Relaxed structures from a DFT study of these cases:
- Ir on Al's site in IrAl (Pm-3m)
- Al on Ir's site in IrAl (Pm-3m)
- interstitial Al in IrAl (Pm-3m)
- interstitial Ir in IrAl (Pm-3m)
- Ir vacancy in IrAl (Pm-3m)
- Al vacancy in IrAl (Pm-3m)

They can include metastable forms and reference structures, such as a clean host or a free molecule. Learned potentials proposed many of the starting structures, and made any amorphous part.

A periodic cell (108 Al and 109 Ir atoms), relaxed in r2SCAN:
217
Lattice="8.9818 8.9818 8.9818 -8.9818 8.9818 -8.9818 -8.9818 -8.9818 8.9818" pbc="T T T"
Al -7.518 7.529 -7.442
Ir -8.982 8.178 -5.184
Al -7.518 10.436 -4.535
Al -7.084 7.357 -4.364
Ir -8.982 6.025 -3.031
Ir -5.912 5.923 -2.929
Ir -5.935 9.012 -2.95
Al -10.454 4.503 -1.509
Al -7.51 4.503 -1.509
Al -4.491 4.491 -1.497
Al -7.474 7.492 -1.471
Al -4.468 7.494 -1.483
Al -4.473 10.493 -1.486
Al -1.496 13.478 -1.493
Ir -14.893 3.059 -0.065
Ir -3.07 3.059 -0.065
Ir -11.949 3.001 -0.007
Ir -8.982 2.999 -0.005
Ir -6.014 3.001 -0.007
Ir 0 2.958 0.036
Ir -8.982 5.993 0.005
Ir -5.99 5.992 0.012
Ir -2.992 6.001 0.003
Ir 0 5.994 0.004
Ir -5.974 8.987 0.015
Ir -2.985 8.986 0.005
Ir 0 8.982 -0.001
Ir -2.993 11.972 -0.001
Al -16.065 1.625 1.369
Al -1.898 1.625 1.369
Al -1.464 -1.453 1.54
Al -13.393 1.495 1.499
Al -10.461 1.501 1.493
Al -7.503 1.501 1.493
Al -4.571 1.495 1.499
Al -13.45 4.506 1.505
Al -10.472 4.496 1.495
Al -7.492 4.496 1.495
Al -4.514 4.506 1.505
Al -1.508 4.518 1.503
Al -7.486 7.492 1.504
Al -4.491 7.488 1.499
Al -1.496 7.493 1.503
Al 1.496 7.493 1.503
Al -4.491 10.478 1.498
Al -1.496 10.473 1.498
Al 1.496 10.473 1.498
Al -1.506 13.448 1.482
Ir 0 0.805 2.189
Ir 0 14.767 2.946
Ir -14.87 0 2.993
Ir -11.912 0 2.993
Ir -8.982 0 2.993
Ir -6.052 0 2.993
Ir -3.094 0 2.993
Ir -14.917 3.039 3.023
Ir -11.948 3.003 2.998
Ir -8.982 3 2.994
Ir -6.016 3.003 2.998
Ir -3.047 3.039 3.023
Ir 0 3.198 3.041
Ir -11.966 5.994 2.997
Ir -8.982 5.988 2.993
Ir -5.997 5.994 2.997
Ir -3.008 6.004 2.998
Ir 0 6.055 3
Ir -5.984 8.982 2.993
Ir -2.998 8.982 2.993
Ir 0 8.982 2.993
Ir 0 11.909 2.987
Ir -3.008 11.961 2.989
Al -1.464 1.454 4.447
Al -13.393 -1.494 4.487
Al -10.461 -1.5 4.494
Al -7.503 -1.5 4.494
Al -4.571 -1.494 4.487
Al -13.446 1.5 4.493
Al -10.465 1.501 4.494
Al -7.499 1.501 4.494
Al -4.517 1.5 4.493
Al -13.455 4.503 4.504
Al -10.472 4.494 4.492
Al -7.491 4.494 4.492
Al -4.508 4.503 4.504
Al -1.506 4.517 4.505
Al 1.506 4.517 4.505
Al -7.486 7.487 4.484
Al -4.491 7.487 4.489
Al -1.496 7.492 4.489
Al 1.496 7.492 4.489
Al -7.486 10.473 4.483
Al -4.491 10.477 4.488
Al -1.496 10.472 4.484
Al 1.496 10.472 4.484
Al -1.508 13.447 4.484
Al 1.508 13.447 4.484
Al -1.898 -1.624 4.618
Ir -8.982 8.976 5.92
Ir -11.949 -3 5.994
Ir -8.982 -2.998 5.992
Ir -6.014 -3 5.994
Ir -11.948 0.005 5.996
Ir -8.982 0.001 5.993
Ir -6.016 0.005 5.996
Ir -3.047 0.03 6.032
Ir -11.966 2.998 5.991
Ir -8.982 2.996 5.989
Ir -5.997 2.998 5.991
Ir -2.996 2.996 5.989
Ir 0 3.006 5.999
Ir 2.996 2.996 5.989
Ir -8.982 5.977 5.975
Ir -5.989 5.987 5.983
Ir -2.993 5.993 5.988
Ir 0 6.001 5.998
Ir 2.993 5.993 5.988
Ir -5.974 8.978 5.972
Ir -2.985 8.979 5.982
Ir 0 8.983 5.988
Ir 2.985 8.979 5.982
Ir -2.992 11.963 5.983
Ir 0 11.97 5.983
Ir 2.992 11.963 5.983
Ir -3.07 -3.058 6.052
Ir 0 0.048 6.191
Al -10.454 -4.502 7.496
Al -7.51 -4.502 7.496
Al -4.491 -4.49 7.484
Al -10.472 -1.498 7.489
Al -7.492 -1.498 7.489
Al -4.514 -1.488 7.499
Al -1.508 -1.49 7.51
Al -10.472 1.499 7.487
Al -7.491 1.499 7.487
Al -4.508 1.511 7.496
Al -1.506 1.512 7.51
Al 1.506 1.512 7.51
Al -7.486 4.496 7.489
Al -4.491 4.491 7.484
Al -1.496 4.487 7.48
Al 1.496 4.487 7.48
Al 4.491 4.491 7.484
Al -10.488 7.471 7.459
Al -7.476 7.471 7.459
Al -4.473 7.472 7.473
Al -1.491 7.484 7.482
Al 1.491 7.484 7.482
Al 4.473 7.472 7.473
Al -7.474 10.473 7.458
Al -4.468 10.471 7.47
Al -1.49 10.48 7.479
Al 1.49 10.48 7.479
Al 4.468 10.471 7.47
Ir -8.982 8.935 8.778
Ir -5.935 8.953 8.937
Ir 5.935 8.953 8.937
Ir -5.99 -2.981 8.985
Ir -2.992 -2.99 8.994
Ir -5.997 0.004 8.987
Ir -3.008 0.005 8.997
Ir 0 0.007 9.048
Ir -8.982 2.982 8.97
Ir -5.989 2.99 8.98
Ir -2.993 2.995 8.986
Ir 0 3.005 8.993
Ir 2.993 2.995 8.986
Ir -8.982 5.976 8.969
Ir -5.986 5.987 8.98
Ir -2.985 5.985 8.977
Ir 0 5.987 8.979
Ir 2.985 5.985 8.977
Ir 5.986 5.987 8.98
Ir -2.966 8.978 8.973
Ir 0 8.982 8.976
Ir 2.966 8.978 8.973
Al -7.474 -4.464 10.485
Al -4.491 -1.494 10.481
Al -1.496 -1.49 10.486
Al -4.491 1.496 10.48
Al -1.496 1.496 10.485
Al 1.496 1.496 10.485
Al -7.476 4.466 10.464
Al -4.473 4.48 10.465
Al -1.491 4.489 10.477
Al 1.491 4.489 10.477
Al 4.473 4.48 10.465
Al -4.465 7.483 10.475
Al -1.483 7.482 10.475
Al 1.483 7.482 10.475
Al 4.465 7.483 10.475
Ir -5.935 5.944 11.946
Ir 5.935 5.944 11.946
Ir -5.974 -2.978 11.98
Ir -5.984 0.001 11.975
Ir -2.998 0 11.975
Ir 0 0 11.975
Ir -5.974 2.979 11.971
Ir -2.985 2.989 11.972
Ir 0 2.995 11.976
Ir 2.985 2.989 11.972
Ir -2.966 5.98 11.971
Ir 0 5.983 11.975
Ir 2.966 5.98 11.971
Al -4.491 -1.495 13.47
Al -1.496 -1.495 13.466
Al -4.491 1.495 13.469
Al -1.496 1.491 13.465
Al -4.468 4.477 13.464
Al -1.49 4.486 13.473
Al 1.49 4.486 13.473
Al 4.468 4.477 13.464
Ir -2.993 -2.994 14.965
Ir -3.008 -0.004 14.954
Ir -2.992 2.991 14.956
Ir 0 2.99 14.963
Ir 2.992 2.991 14.956
Al -1.508 1.491 16.44

A periodic cell (109 Al and 108 Ir atoms), relaxed in r2SCAN:
217
Lattice="8.9818 8.9818 8.9818 -8.9818 8.9818 -8.9818 -8.9818 -8.9818 8.9818" pbc="T T T"
Ir -5.991 5.997 -5.974
Ir -6.073 9.067 -5.997
Ir -8.989 5.968 -5.943
Al -7.485 4.49 -4.48
Al -4.496 4.499 -4.492
Al -4.516 7.51 -4.491
Al -7.461 7.467 -4.411
Al -4.473 10.455 -4.411
Ir -5.987 2.994 -2.994
Ir -8.979 5.965 -2.951
Ir -5.98 5.979 -2.976
Ir -2.994 5.988 -2.994
Ir -2.985 8.974 -2.976
Ir -2.972 11.973 -2.951
Ir -5.977 8.97 -2.941
Al -7.485 1.497 -1.495
Al -10.471 4.485 -1.495
Al -7.478 4.479 -1.485
Al -4.483 4.485 -1.496
Al -7.485 7.472 -1.453
Al -4.476 7.47 -1.479
Al -4.479 10.479 -1.453
Al -1.486 10.472 -1.485
Ir -8.988 0.007 0.002
Ir -5.993 0.007 -0.002
Ir -15.055 0.085 0.009
Ir -11.957 3.001 -0.045
Ir -8.977 2.987 -0.002
Ir -5.982 2.987 0.002
Ir -2.985 2.991 -0.014
Ir -8.981 5.968 0.018
Ir -5.976 5.972 0.008
Ir -2.972 5.966 0.003
Ir -5.972 8.965 0.021
Ir -2.979 8.969 0.008
Ir -2.974 11.975 0.018
Al -10.495 -1.482 1.497
Al -7.489 -1.482 1.497
Al -4.468 -1.475 1.497
Al -13.525 -1.445 1.497
Al -1.389 -1.389 1.497
Al 0.717 0.717 1.497
Al -13.341 1.51 1.497
Al -10.484 1.516 1.497
Al -7.485 1.497 1.497
Al -4.486 1.477 1.497
Al -1.628 1.484 1.497
Al -1.445 4.438 1.497
Al -10.502 4.469 1.497
Al -7.481 4.476 1.497
Al -4.475 4.476 1.497
Al -7.482 7.472 1.497
Al -4.471 7.464 1.497
Al -1.482 7.469 1.497
Al -4.479 10.476 1.497
Al -1.482 10.474 1.497
Al 1.497 10.479 1.497
Al -1.475 13.496 1.497
Al 1.477 13.478 1.497
Al 1.484 16.335 1.497
Ir -11.998 -2.972 2.991
Ir -8.994 -2.979 2.986
Ir -5.989 -2.974 2.976
Ir -2.983 -2.983 2.983
Ir -11.985 0.003 3.008
Ir -8.988 0.007 2.992
Ir -5.993 0.007 2.996
Ir -3.013 -0.008 3.039
Ir 0.085 2.909 2.985
Ir -11.957 3.001 3.039
Ir -8.977 2.987 2.996
Ir -5.982 2.987 2.992
Ir -2.985 2.991 3.008
Ir -8.981 5.968 2.976
Ir -5.976 5.972 2.986
Ir -2.972 5.966 2.991
Ir 0.003 5.979 3.008
Ir 3.001 6.007 3.039
Ir -5.972 8.965 2.973
Ir -2.979 8.969 2.986
Ir 0.007 8.976 2.992
Ir 2.987 8.986 2.996
Ir -2.974 11.975 2.976
Ir 0.007 11.971 2.996
Ir 2.987 11.981 2.992
Ir -0.11 -0.11 3.394
Ir 3.103 3.103 3.394
Al -7.485 7.472 4.447
Al -4.479 10.479 4.447
Al -10.487 -1.492 4.49
Al -7.492 -1.486 4.479
Al -4.499 -1.491 4.489
Al -10.478 1.497 4.502
Al -7.485 1.497 4.489
Al -4.492 1.496 4.502
Al -10.471 4.485 4.489
Al -7.478 4.479 4.479
Al -4.483 4.485 4.49
Al -1.472 4.466 4.491
Al -4.476 7.47 4.473
Al -1.492 7.477 4.49
Al 1.497 7.486 4.502
Al 4.485 7.492 4.489
Al -1.486 10.472 4.479
Al 1.497 10.479 4.489
Al 4.479 10.485 4.479
Al -1.491 13.465 4.489
Al -1.562 -1.562 4.594
Al -1.515 1.52 4.571
Al 1.497 1.497 4.611
Al 1.473 4.509 4.571
Al 4.555 4.555 4.594
Ir -5.991 -2.972 5.945
Ir -8.979 5.965 5.945
Ir -5.977 8.97 5.935
Ir -2.972 11.973 5.945
Ir -8.99 -2.985 5.97
Ir -2.994 -2.994 5.988
Ir -8.982 -0.001 5.988
Ir -5.997 0.009 5.988
Ir -3.017 0.003 6.031
Ir -8.973 2.985 5.988
Ir -5.987 2.994 5.988
Ir -3.003 3.001 6.006
Ir -0.012 3.005 6.041
Ir -5.98 5.979 5.97
Ir -2.994 5.988 5.988
Ir -0.008 5.996 6.006
Ir 2.991 6.01 6.031
Ir 5.988 5.988 5.988
Ir -2.985 8.974 5.97
Ir -0.001 8.981 5.988
Ir 2.985 8.991 5.988
Ir 0.009 11.966 5.988
Ir -0.006 -0.006 6.164
Ir 2.999 2.999 6.165
Al -7.509 -4.473 7.405
Al -4.426 -4.426 7.382
Al -7.461 7.467 7.405
Al -4.473 10.455 7.405
Al -10.454 -4.516 7.485
Al -10.473 -1.505 7.486
Al -7.484 -1.496 7.474
Al -4.497 -1.49 7.487
Al -1.507 -1.507 7.534
Al -7.485 1.497 7.486
Al -4.503 1.503 7.497
Al -1.509 1.497 7.529
Al -10.473 4.483 7.487
Al -7.485 4.49 7.474
Al -4.496 4.499 7.486
Al -1.512 4.506 7.503
Al 1.497 4.503 7.529
Al 4.501 4.501 7.534
Al -4.516 7.51 7.485
Al -1.505 7.49 7.486
Al 1.49 7.496 7.497
Al 4.483 7.491 7.487
Al -1.496 10.479 7.474
Al 4.49 10.478 7.474
Al 1.497 1.497 7.551
Ir -5.879 -5.879 8.582
Ir -5.981 -2.975 8.937
Ir -8.989 5.968 8.937
Ir 5.968 8.974 8.937
Ir -8.897 -6.073 8.991
Ir -8.979 -3.003 8.968
Ir -3.005 -3.005 8.993
Ir -8.975 -0.006 8.984
Ir -5.995 0.005 8.98
Ir -3.014 0 9
Ir -0.005 -0.005 9.034
Ir -8.975 2.989 8.98
Ir -5.995 3 8.984
Ir -3.009 3.006 8.99
Ir -0.016 3.01 9.002
Ir 2.999 2.999 9.034
Ir -5.991 5.997 8.968
Ir -3.016 6.009 8.985
Ir -0.013 6.003 8.99
Ir 2.993 6.008 8.999
Ir 5.998 5.998 8.993
Ir -3.003 8.985 8.968
Al -6.705 -6.705 10.479
Al -4.599 -4.599 10.479
Al -7.472 -4.359 10.479
Al -7.466 -1.502 10.479
Al -4.513 -1.52 10.479
Al -1.509 -1.509 10.479
Al -4.506 1.501 10.479
Al -1.509 1.5 10.479
Al 1.497 1.497 10.479
Al -4.506 4.506 10.479
Al -1.517 4.511 10.479
Al 1.494 4.503 10.479
Al 4.503 4.503 10.479
Ir -0.005 -0.005 11.923
Ir 2.999 2.999 11.923
Ir -3.005 -3.005 11.965
Ir -3.014 0 11.958
Ir -3.009 3.006 11.967
Ir -0.016 3.01 11.955
Al -1.507 -1.507 13.423
Al -1.509 1.497 13.428
Al 1.497 1.497 13.406
Al 1.497 4.503 13.428
Al 4.501 4.501 13.423
Al -1.512 4.506 13.454
Ir -0.006 -0.006 14.793
Ir 2.999 2.999 14.793
Ir -3.017 0.003 14.927
Ir -0.012 3.005 14.917
Ir -3.003 3.001 14.951
Al 1.497 1.497 16.346
Al -1.562 -1.562 16.364
Al -1.515 1.52 16.387
Ir -0.11 -0.11 17.564

A periodic cell (108 Al and 107 Ir atoms), relaxed in r2SCAN:
215
Lattice="8.9818 8.9818 8.9818 -8.9818 8.9818 -8.9818 -8.9818 -8.9818 8.9818" pbc="T T T"
Al -7.565 7.565 -7.565
Ir -8.982 5.992 -5.992
Ir -5.998 5.998 -5.998
Ir -5.992 8.982 -5.992
Al -10.477 4.499 -4.499
Al -7.486 4.499 -4.499
Al -4.491 4.491 -4.491
Al -7.489 7.489 -4.496
Al -4.499 7.486 -4.499
Al -4.499 10.477 -4.499
Ir -11.976 2.994 -2.994
Ir -8.982 2.996 -2.996
Ir -5.988 2.994 -2.994
Ir -2.984 2.984 -2.984
Ir -8.982 5.987 -2.993
Ir -5.988 5.988 -2.994
Ir -2.994 5.988 -2.994
Ir -5.987 8.982 -2.993
Ir -2.996 8.982 -2.996
Ir -2.994 11.976 -2.994
Al -13.478 1.493 -1.493
Al -10.478 1.497 -1.497
Al -7.486 1.497 -1.497
Al -4.486 1.493 -1.493
Al -10.48 4.491 -1.499
Al -7.483 4.491 -1.499
Al -4.482 4.482 -1.496
Al -1.493 4.486 -1.493
Al -7.485 7.485 -1.496
Al -4.491 7.483 -1.499
Al -1.497 7.486 -1.497
Al -4.491 10.48 -1.499
Al -1.497 10.478 -1.497
Al -1.493 13.478 -1.493
Al -1.417 1.417 -1.417
Ir -14.944 0 0
Ir -11.952 0 0
Ir -8.982 0 0
Ir -6.012 0 0
Ir -3.02 0 0
Ir -11.974 2.995 0
Ir -8.982 2.996 0
Ir -5.989 2.995 0
Ir -2.99 2.99 0
Ir 0 3.02 0
Ir -8.982 5.985 0
Ir -5.986 5.986 0
Ir -2.995 5.989 0
Ir 0 6.012 0
Ir -5.985 8.982 0
Ir -2.996 8.982 0
Ir 0 8.982 0
Ir -2.995 11.974 0
Ir 0 11.952 0
Ir 0 14.944 0
Al -1.417 -1.417 1.417
Al -1.417 1.417 1.417
Al 1.417 1.417 1.417
Al -13.478 -1.493 1.493
Al -10.478 -1.497 1.497
Al -7.486 -1.497 1.497
Al -4.486 -1.493 1.493
Al -13.478 1.493 1.493
Al -10.478 1.497 1.497
Al -7.486 1.497 1.497
Al -4.486 1.493 1.493
Al -10.48 4.491 1.499
Al -7.483 4.491 1.499
Al -4.482 4.482 1.496
Al -1.493 4.486 1.493
Al 1.493 4.486 1.493
Al -7.485 7.485 1.496
Al -4.491 7.483 1.499
Al -1.497 7.486 1.497
Al 1.497 7.486 1.497
Al -4.491 10.48 1.499
Al -1.497 10.478 1.497
Al 1.497 10.478 1.497
Al -1.493 13.478 1.493
Al 1.493 13.478 1.493
Ir -11.976 -2.994 2.994
Ir -8.982 -2.996 2.996
Ir -5.988 -2.994 2.994
Ir -2.984 -2.984 2.984
Ir -11.974 0 2.995
Ir -8.982 0 2.996
Ir -5.989 0 2.995
Ir -2.99 0 2.99
Ir 0 0 3.02
Ir -11.976 2.994 2.994
Ir -8.982 2.996 2.996
Ir -5.988 2.994 2.994
Ir -2.984 2.984 2.984
Ir 0 2.99 2.99
Ir 2.984 2.984 2.984
Ir -8.982 5.987 2.993
Ir -5.988 5.988 2.994
Ir -2.994 5.988 2.994
Ir 0 5.989 2.995
Ir 2.994 5.988 2.994
Ir -5.987 8.982 2.993
Ir -2.996 8.982 2.996
Ir 0 8.982 2.996
Ir 2.996 8.982 2.996
Ir -2.994 11.976 2.994
Ir 0 11.974 2.995
Ir 2.994 11.976 2.994
Al -10.477 -4.499 4.499
Al -7.486 -4.499 4.499
Al -4.491 -4.491 4.491
Al -10.48 -1.499 4.491
Al -7.483 -1.499 4.491
Al -4.482 -1.496 4.482
Al -1.493 -1.493 4.486
Al -10.48 1.499 4.491
Al -7.483 1.499 4.491
Al -4.482 1.496 4.482
Al -1.493 1.493 4.486
Al 1.493 1.493 4.486
Al -10.477 4.499 4.499
Al -7.486 4.499 4.499
Al -4.491 4.491 4.491
Al -1.496 4.482 4.482
Al 1.496 4.482 4.482
Al 4.491 4.491 4.491
Al -7.489 7.489 4.496
Al -4.499 7.486 4.499
Al -1.499 7.483 4.491
Al 1.499 7.483 4.491
Al 4.499 7.486 4.499
Al -4.499 10.477 4.499
Al -1.499 10.48 4.491
Al 1.499 10.48 4.491
Al 4.499 10.477 4.499
Ir -8.982 -5.992 5.992
Ir -5.998 -5.998 5.998
Ir -8.982 -2.993 5.987
Ir -5.988 -2.994 5.988
Ir -2.994 -2.994 5.988
Ir -8.982 0 5.985
Ir -5.986 0 5.986
Ir -2.995 0 5.989
Ir 0 0 6.012
Ir -8.982 2.993 5.987
Ir -5.988 2.994 5.988
Ir -2.994 2.994 5.988
Ir 0 2.995 5.989
Ir 2.994 2.994 5.988
Ir -8.982 5.992 5.992
Ir -5.998 5.998 5.998
Ir -2.994 5.988 5.988
Ir 0 5.986 5.986
Ir 2.994 5.988 5.988
Ir 5.998 5.998 5.998
Ir -5.992 8.982 5.992
Ir -2.993 8.982 5.987
Ir 0 8.982 5.985
Ir 2.993 8.982 5.987
Ir 5.992 8.982 5.992
Al -7.489 -4.496 7.489
Al -4.499 -4.499 7.486
Al -7.485 -1.496 7.485
Al -4.491 -1.499 7.483
Al -1.497 -1.497 7.486
Al -7.485 1.496 7.485
Al -4.491 1.499 7.483
Al -1.497 1.497 7.486
Al 1.497 1.497 7.486
Al -7.489 4.496 7.489
Al -4.499 4.499 7.486
Al -1.499 4.491 7.483
Al 1.499 4.491 7.483
Al 4.499 4.499 7.486
Al -4.496 7.489 7.489
Al -1.496 7.485 7.485
Al 1.496 7.485 7.485
Al 4.496 7.489 7.489
Al -7.565 -7.565 7.565
Al -7.565 7.565 7.565
Al 7.565 7.565 7.565
Ir -5.992 -5.992 8.982
Ir -5.987 -2.993 8.982
Ir -2.996 -2.996 8.982
Ir -5.985 0 8.982
Ir -2.996 0 8.982
Ir 0 0 8.982
Ir -5.987 2.993 8.982
Ir -2.996 2.996 8.982
Ir 0 2.996 8.982
Ir 2.996 2.996 8.982
Ir -5.992 5.992 8.982
Ir -2.993 5.987 8.982
Ir 0 5.985 8.982
Ir 2.993 5.987 8.982
Ir 5.992 5.992 8.982
Al -4.499 -4.499 10.477
Al -4.491 -1.499 10.48
Al -1.497 -1.497 10.478
Al -4.491 1.499 10.48
Al -1.497 1.497 10.478
Al 1.497 1.497 10.478
Al -4.499 4.499 10.477
Al -1.499 4.491 10.48
Al 1.499 4.491 10.48
Al 4.499 4.499 10.477
Ir -2.994 -2.994 11.976
Ir -2.995 0 11.974
Ir 0 0 11.952
Ir -2.994 2.994 11.976
Ir 0 2.995 11.974
Ir 2.994 2.994 11.976
Al -1.493 -1.493 13.478
Al -1.493 1.493 13.478
Al 1.493 1.493 13.478
Ir 0 0 14.944

A periodic cell (107 Al and 108 Ir atoms), relaxed in r2SCAN:
215
Lattice="8.9818 8.9818 8.9818 -8.9818 8.9818 -8.9818 -8.9818 -8.9818 8.9818" pbc="T T T"
Al -7.485 7.552 -7.485
Ir -5.984 8.978 -5.984
Al -10.478 4.495 -4.492
Al -7.485 4.494 -4.493
Al -4.492 4.495 -4.492
Al -7.485 7.5 -4.506
Al -4.51 7.504 -4.51
Al -4.506 10.479 -4.506
Ir -11.978 2.994 -2.991
Ir -8.982 2.995 -2.994
Ir -5.987 2.995 -2.994
Ir -2.991 2.994 -2.991
Ir -8.981 5.99 -2.997
Ir -5.988 5.99 -2.997
Ir -2.994 5.988 -2.994
Ir -5.993 8.987 -2.987
Ir -2.997 8.982 -2.997
Ir -2.997 11.975 -2.997
Al -13.488 1.497 -1.482
Al -10.482 1.497 -1.495
Al -7.485 1.497 -1.498
Al -4.488 1.497 -1.495
Al -1.482 1.497 -1.482
Al -10.483 4.49 -1.496
Al -7.485 4.494 -1.5
Al -4.486 4.49 -1.496
Al -1.478 4.471 -1.478
Al -7.485 7.487 -1.5
Al -4.492 7.486 -1.501
Al -1.496 7.48 -1.496
Al -4.493 10.479 -1.5
Al -1.5 10.479 -1.5
Al -1.496 13.477 -1.496
Ir -11.968 0.005 0.005
Ir -8.979 -0.001 -0.001
Ir -5.991 -0.001 -0.001
Ir -3.001 0.005 0.005
Ir -11.968 2.989 0.005
Ir -8.979 2.995 -0.001
Ir -5.991 2.995 -0.001
Ir -3.001 2.989 0.005
Ir -0.004 2.998 -0.004
Ir -8.982 5.988 -0.001
Ir -5.987 5.988 -0.001
Ir -2.991 5.985 0
Ir 0.005 5.995 0.005
Ir -5.987 8.981 0.003
Ir -2.994 8.981 -0.001
Ir -0.001 8.985 -0.001
Ir -2.994 11.976 -0.001
Ir -0.001 11.973 -0.001
Ir 0.005 14.962 0.005
Al -13.488 -1.482 1.497
Al -10.482 -1.495 1.497
Al -7.485 -1.498 1.497
Al -4.488 -1.495 1.497
Al -1.482 -1.482 1.497
Al -13.54 1.497 1.497
Al -10.481 1.497 1.497
Al -7.485 1.497 1.497
Al -4.488 1.497 1.497
Al -1.43 1.497 1.497
Al 1.497 4.424 1.497
Al -10.482 4.489 1.497
Al -7.485 4.492 1.497
Al -4.488 4.489 1.497
Al -1.482 4.476 1.497
Al -7.485 7.484 1.497
Al -4.488 7.482 1.497
Al -1.495 7.482 1.497
Al 1.497 7.482 1.497
Al -4.49 10.479 1.497
Al -1.498 10.479 1.497
Al 1.497 10.479 1.497
Al -1.495 13.476 1.497
Al 1.497 13.475 1.497
Ir -11.978 -2.991 2.994
Ir -8.982 -2.994 2.995
Ir -5.987 -2.994 2.995
Ir -2.991 -2.991 2.994
Ir -11.968 0.005 2.989
Ir -8.979 -0.001 2.995
Ir -5.991 -0.001 2.995
Ir -3.001 0.005 2.989
Ir -0.004 -0.004 2.998
Ir -11.968 2.989 2.989
Ir -8.979 2.995 2.995
Ir -5.991 2.995 2.995
Ir -3.001 2.989 2.989
Ir -0.004 2.998 2.998
Ir 2.998 2.998 2.998
Ir -8.982 5.988 2.995
Ir -5.987 5.988 2.995
Ir -2.991 5.985 2.994
Ir 0.005 5.995 2.989
Ir 2.989 5.995 2.989
Ir -5.987 8.981 2.991
Ir -2.994 8.981 2.995
Ir -0.001 8.985 2.995
Ir 2.995 8.985 2.995
Ir -2.994 11.976 2.995
Ir -0.001 11.973 2.995
Ir 2.995 11.973 2.995
Ir 0.005 14.962 2.989
Ir 2.989 14.962 2.989
Al 1.497 1.497 4.424
Al -10.478 -4.492 4.495
Al -7.485 -4.493 4.494
Al -4.492 -4.492 4.495
Al -10.483 -1.496 4.49
Al -7.485 -1.5 4.494
Al -4.486 -1.496 4.49
Al -1.478 -1.478 4.471
Al -10.482 1.497 4.489
Al -7.485 1.497 4.492
Al -4.488 1.497 4.489
Al -1.482 1.497 4.476
Al -10.483 4.49 4.49
Al -7.485 4.494 4.494
Al -4.486 4.49 4.49
Al -1.478 4.471 4.471
Al 1.497 4.476 4.476
Al 4.471 4.471 4.471
Al -7.485 7.487 4.494
Al -4.492 7.486 4.495
Al -1.496 7.48 4.49
Al 1.497 7.482 4.489
Al 4.49 7.48 4.49
Al -4.493 10.479 4.494
Al -1.5 10.479 4.494
Al 1.497 10.479 4.492
Al 4.494 10.479 4.494
Ir -8.981 -2.997 5.99
Ir -5.988 -2.997 5.99
Ir -2.994 -2.994 5.988
Ir -8.982 -0.001 5.988
Ir -5.987 -0.001 5.988
Ir -2.991 0 5.985
Ir 0.005 0.005 5.995
Ir -8.982 2.995 5.988
Ir -5.987 2.995 5.988
Ir -2.991 2.994 5.985
Ir 0.005 2.989 5.995
Ir 2.989 2.989 5.995
Ir -8.981 5.99 5.99
Ir -5.988 5.99 5.99
Ir -2.994 5.988 5.988
Ir 0 5.985 5.985
Ir 2.994 5.985 5.985
Ir 5.988 5.988 5.988
Ir -5.993 8.987 5.981
Ir -2.997 8.982 5.99
Ir -0.001 8.981 5.988
Ir 2.995 8.981 5.988
Ir 5.99 8.982 5.99
Al -7.485 -4.506 7.5
Al -4.51 -4.51 7.504
Al -7.485 -1.5 7.487
Al -4.492 -1.501 7.486
Al -1.496 -1.496 7.48
Al -7.485 1.497 7.484
Al -4.488 1.497 7.482
Al -1.495 1.497 7.482
Al 1.497 1.497 7.482
Al -7.485 4.494 7.487
Al -4.492 4.495 7.486
Al -1.496 4.49 7.48
Al 1.497 4.489 7.482
Al 4.49 4.49 7.48
Al -7.485 7.5 7.5
Al -4.51 7.504 7.504
Al -1.501 7.486 7.486
Al 1.497 7.482 7.482
Al 4.495 7.486 7.486
Al 7.504 7.504 7.504
Al -7.485 -7.485 7.552
Ir -5.984 -5.984 8.978
Ir -5.993 -2.987 8.987
Ir -2.997 -2.997 8.982
Ir -5.987 0.003 8.981
Ir -2.994 -0.001 8.981
Ir -0.001 -0.001 8.985
Ir -5.987 2.991 8.981
Ir -2.994 2.995 8.981
Ir -0.001 2.995 8.985
Ir 2.995 2.995 8.985
Ir -5.993 5.981 8.987
Ir -2.997 5.99 8.982
Ir -0.001 5.988 8.981
Ir 2.995 5.988 8.981
Ir 5.99 5.99 8.982
Ir -5.984 8.978 8.978
Ir 8.978 8.978 8.978
Al -4.506 -4.506 10.479
Al -4.493 -1.5 10.479
Al -1.5 -1.5 10.479
Al -4.49 1.497 10.479
Al -1.498 1.497 10.479
Al 1.497 1.497 10.479
Al -4.493 4.494 10.479
Al -1.5 4.494 10.479
Al 1.497 4.492 10.479
Al 4.494 4.494 10.479
Ir -2.997 -2.997 11.975
Ir -2.994 -0.001 11.976
Ir -0.001 -0.001 11.973
Ir -2.994 2.995 11.976
Ir -0.001 2.995 11.973
Ir 2.995 2.995 11.973
Al -1.496 -1.496 13.477
Al -1.495 1.497 13.476
Al 1.497 1.497 13.475
Ir 0.005 0.005 14.962
Ir 0.005 2.989 14.962
Ir 2.989 2.989 14.962
